Relaxed structures from a DFT study of ZrCp(NMe2)3 adsorbed on bare monoclinic HfO2(-111)

They can include metastable forms and reference structures, such as a clean host or a free molecule. Learned potentials proposed many of the starting structures, and made any amorphous part.

A slab (C11H23Hf36N3O72Zr), relaxed in r2SCAN+rVV10 with the first 36 atoms held:
146
Lattice="11.8704 0 0 -4.9449 11.0328 0 0 0 33" pbc="T T F"
O 7.925 3.174 5
O 2.319 6.852 5
O -3.286 10.529 5
O 10.59 0.415 5.448
O 4.985 4.093 5.448
O -0.62 7.771 5.448
O 4.385 0.5 5.553
O -1.22 4.177 5.553
O 5.045 7.855 5.553
O 8.164 0.628 5.949
Hf 9.442 2.306 5.904
O 2.559 4.306 5.949
Hf 3.837 5.984 5.904
O -3.046 7.983 5.949
Hf -1.768 9.662 5.904
O 1.771 1.988 6.135
O 8.036 5.665 6.135
O 2.431 9.343 6.135
Hf 3.791 2.556 6.16
Hf -1.815 6.234 6.16
Hf 4.451 9.911 6.16
Hf 6.25 0.095 6.445
Hf 0.579 0.316 6.425
Hf 0.645 3.773 6.445
Hf 6.844 3.994 6.425
Hf 6.91 7.45 6.445
Hf 1.239 7.671 6.425
O 5.826 2.099 6.943
O 0.221 5.776 6.943
O 6.486 9.454 6.943
O -0.571 2.208 7.154
O 5.695 5.886 7.154
O 0.089 9.564 7.154
O 8.513 3.061 7.492
O 2.908 6.738 7.492
O -2.697 10.416 7.492
O 3.739 2.882 8.122
O -1.883 6.582 8.129
O 4.398 10.236 8.134
O 6.633 0.177 8.499
O 1.025 3.84 8.496
O 7.305 7.541 8.503
O 0.23 0.248 8.738
O 6.501 3.945 8.73
O 0.884 7.638 8.728
Hf 5.491 2.02 9.025
Hf -0.14 5.72 9.048
Hf 6.158 9.369 9.042
O 4.21 0.433 9.225
O -1.389 4.099 9.201
O 4.88 7.787 9.198
Hf -0.287 2.228 9.257
Hf 5.987 5.924 9.269
Hf 0.371 9.607 9.316
O 9.631 1.662 9.541
Hf 8.543 3.536 9.493
Hf 2.931 7.222 9.48
Hf -2.673 10.871 9.506
O 4.049 5.356 9.568
O -1.569 9.037 9.593
Hf 8.375 0.074 9.734
Hf 2.766 3.77 9.708
Hf -2.817 7.426 9.783
O 1.771 1.82 10.048
O 2.423 9.193 10.049
O 8.028 5.519 10.072
O 1.64 5.618 10.212
O 7.217 1.907 10.275
O -3.992 9.265 10.334
O 4.537 2.917 10.614
O -1.127 6.554 10.626
O 5.174 10.243 10.65
O -0.311 2.615 11.267
O 6.015 6.405 11.279
O 0.423 10.103 11.338
O 8.822 3.538 11.597
O 3.233 7.265 11.62
O -2.384 10.884 11.675
O 2.403 3.719 11.765
O 3.078 11.017 11.838
O -3.132 7.375 11.919
Hf 1.368 1.788 12.297
Hf 7.606 1.986 12.321
Hf 7.682 5.449 12.338
Hf 1.987 5.685 12.273
Hf 2.047 9.111 12.295
O 0.841 7.466 12.35
Hf -3.602 9.347 12.411
Hf 4.475 3.284 12.56
O 6.5 3.782 12.625
O 0.041 5.087 12.562
Hf 5.107 10.566 12.618
O 0.213 0.103 12.683
Hf -1.108 6.852 12.717
Hf -1.219 3.461 12.833
O 6.333 8.823 12.823
O 5.718 1.452 12.885
Hf 5.074 7.143 12.858
Hf -0.625 10.935 12.938
O 3.256 1.783 13.142
O 9.454 1.582 13.239
O 3.888 5.269 13.177
O -2.362 5.28 13.325
O -1.678 8.994 13.405
O 3.897 9.037 13.352
O 0.342 2.654 13.75
O 6.587 6.267 13.771
O 0.892 9.706 13.893
H 1.299 5.28 14.442
H 1.909 7.009 14.458
H -3.018 7.401 14.677
C 1.215 6.288 14.906
N -0.166 6.759 14.888
H 7.809 8.777 15.097
H -3.107 10.701 15.097
N 3.907 0.153 15.182
H 2.185 1.402 15.201
H 4.258 2.235 15.285
H 5.714 1.237 15.383
H -0.7 4.777 15.441
C 2.507 0.412 15.537
C -3.369 8.008 15.507
Zr -0.364 9.02 15.559
C 4.672 1.295 15.683
H -1.959 5.982 15.742
C -0.889 5.813 15.764
H 1.597 6.107 15.912
H 7.858 7.345 16.101
H 2.775 8.581 16.139
N -2.307 8.582 16.302
H 6.814 0.002 16.549
H 2.359 0.369 16.623
H 4.618 1.38 16.775
H -0.549 5.887 16.804
C 1.928 8.838 16.758
C 1.439 10.14 16.964
H -3.849 9.534 17.387
C 1.095 7.95 17.474
H 1.212 6.884 17.566
C -2.915 8.979 17.563
C 0.293 10.056 17.794
C 0.093 8.697 18.112
H -0.309 10.882 18.138
H -3.181 8.104 18.177
H -2.271 9.627 18.153
H -0.691 8.287 18.726

A slab (C11H23Hf36N3O72Zr), relaxed in r2SCAN+rVV10 with the first 36 atoms held:
146
Lattice="11.8704 0 0 -4.9449 11.0328 0 0 0 33" pbc="T T F"
O 7.925 3.174 5
O 2.319 6.852 5
O -3.286 10.529 5
O 10.59 0.415 5.448
O 4.985 4.093 5.448
O -0.62 7.771 5.448
O 4.385 0.5 5.553
O -1.22 4.177 5.553
O 5.045 7.855 5.553
O 8.164 0.628 5.949
Hf 9.442 2.306 5.904
O 2.559 4.306 5.949
Hf 3.837 5.984 5.904
O -3.046 7.983 5.949
Hf -1.768 9.662 5.904
O 1.771 1.988 6.135
O 8.036 5.665 6.135
O 2.431 9.343 6.135
Hf 3.791 2.556 6.16
Hf -1.815 6.234 6.16
Hf 4.451 9.911 6.16
Hf 6.25 0.095 6.445
Hf 0.579 0.316 6.425
Hf 0.645 3.773 6.445
Hf 6.844 3.994 6.425
Hf 6.91 7.45 6.445
Hf 1.239 7.671 6.425
O 5.826 2.099 6.943
O 0.221 5.776 6.943
O 6.486 9.454 6.943
O -0.571 2.208 7.154
O 5.695 5.886 7.154
O 0.089 9.564 7.154
O 8.513 3.061 7.492
O 2.908 6.738 7.492
O -2.697 10.416 7.492
O 3.722 2.92 8.141
O -1.858 6.577 8.125
O 4.4 10.239 8.121
O 6.634 0.163 8.496
O 1.047 3.853 8.504
O 7.293 7.539 8.492
O 0.241 0.274 8.729
O 6.488 3.957 8.73
O 0.892 7.607 8.74
Hf 5.451 2.05 9.048
Hf -0.087 5.688 9.047
Hf 6.147 9.371 9.021
O 4.215 0.424 9.175
O -1.389 4.114 9.173
O 4.865 7.787 9.224
Hf -0.281 2.248 9.255
Hf 5.982 5.933 9.298
Hf 0.379 9.585 9.258
Hf 8.536 3.552 9.473
Hf 2.925 7.164 9.531
Hf -2.662 10.899 9.488
O 9.645 1.678 9.564
O 4.051 5.348 9.597
O -1.562 9.028 9.568
Hf 8.369 0.094 9.703
Hf -2.829 7.433 9.716
Hf 2.779 3.775 9.816
O 8.033 5.527 10.025
O 1.772 1.85 10.083
O 2.44 9.156 10.061
O 7.224 1.94 10.231
O 1.615 5.587 10.329
O -3.986 9.272 10.262
O -1.101 6.552 10.631
O 5.193 10.271 10.604
O 4.483 2.854 10.668
O -0.245 2.753 11.245
O 6.026 6.445 11.303
O 0.405 10.069 11.262
O 8.843 3.578 11.591
O -2.356 10.904 11.59
O 3.24 7.176 11.748
O 8.015 0.041 11.762
O -3.166 7.365 11.82
O 2.483 3.741 11.969
Hf 1.426 1.777 12.298
Hf 7.592 2.012 12.272
Hf 7.661 5.464 12.291
Hf 2.076 9.139 12.279
Hf -3.574 9.36 12.302
O 6.469 3.795 12.45
O 0.246 0.124 12.547
Hf 5.144 10.668 12.54
Hf 2.002 5.699 12.586
Hf -1.153 6.887 12.59
O 0.853 7.479 12.601
Hf 4.504 3.18 12.75
O 5.708 1.441 12.81
Hf -1.226 3.478 12.803
O 0.049 5.133 12.795
Hf 5.109 7.283 12.948
O 6.406 8.876 12.9
Hf -0.527 10.8 12.852
O 3.963 9.157 13.148
O 9.457 1.609 13.188
O -1.731 8.961 13.237
O 3.236 1.606 13.315
O -2.358 5.357 13.325
O 4 5.257 13.459
O 0.249 2.522 13.726
O 6.618 6.206 13.791
O 1.015 9.938 13.755
H 0.997 3.778 14.737
H 7.036 2.529 14.766
H 6.923 4.309 14.922
N 1.938 5.705 15.009
H 2.667 8.22 14.968
N 5.071 3.28 15.08
H -0.121 6.091 15.216
H 0.892 7.546 15.19
H 5.138 1.178 15.284
C 6.522 3.362 15.282
H 2.598 3.675 15.318
N 4.643 7.479 15.265
C 1.687 4.311 15.398
H 6.076 9.024 15.426
C 0.84 6.517 15.542
H 3.809 9.411 15.522
Zr 4.096 5.35 15.591
C 3.517 8.363 15.624
H 3.563 1.89 15.66
C 4.637 2.04 15.746
H 6.714 7.398 15.688
C 5.858 8.045 15.873
H 6.801 3.237 16.334
H 1.326 4.233 16.428
H 0.819 6.524 16.637
H 3.165 8.212 16.649
H 4.913 2.018 16.805
H 5.736 8.204 16.95
H 5.625 3.461 17.814
C 4.961 4.305 17.84
H 2.959 3.354 17.865
C 3.557 4.252 17.876
C 5.36 5.654 17.879
H 6.377 6.016 17.854
C 3.081 5.583 17.972
C 4.195 6.438 18.001
H 2.05 5.886 18.064
H 4.165 7.507 18.111

The free adsorbate (C11H23N3Zr), relaxed in r2SCAN+rVV10:
38
C11H23N3Zr
Zr 0.158 0.058 0.203
C 1.876 -0.815 1.874
C 0.765 -0.446 2.661
C 0.622 0.962 2.585
C 1.65 1.463 1.758
C 2.42 0.365 1.309
H 2.24 -1.818 1.714
H 0.127 -1.121 3.211
H -0.14 1.553 3.07
H 1.805 2.498 1.494
H 3.277 0.412 0.653
C -2.617 -0.743 -0.345
N -1.799 -0.279 0.766
C -2.575 -0.247 1.982
H -3.022 -1.749 -0.157
H -3.472 -0.073 -0.522
H -2.035 -0.792 -1.27
H -2.971 -1.243 2.236
H -3.441 0.424 1.886
H -1.976 0.103 2.821
C 1.225 -1.473 -2.369
N 0.597 -1.514 -1.069
C 0.466 -2.869 -0.583
H 2.242 -1.899 -2.353
H 0.651 -2.049 -3.111
H 1.293 -0.444 -2.726
H -0.141 -3.486 -1.263
H 1.441 -3.373 -0.474
H -0.026 -2.887 0.395
C -1.042 2.338 -1.567
N 0.148 1.661 -1.096
C 1.342 2.335 -1.556
H -1.943 1.841 -1.204
H -1.083 2.356 -2.666
H -1.076 3.384 -1.225
H 2.243 1.821 -1.212
H 1.384 2.368 -2.655
H 1.39 3.377 -1.201
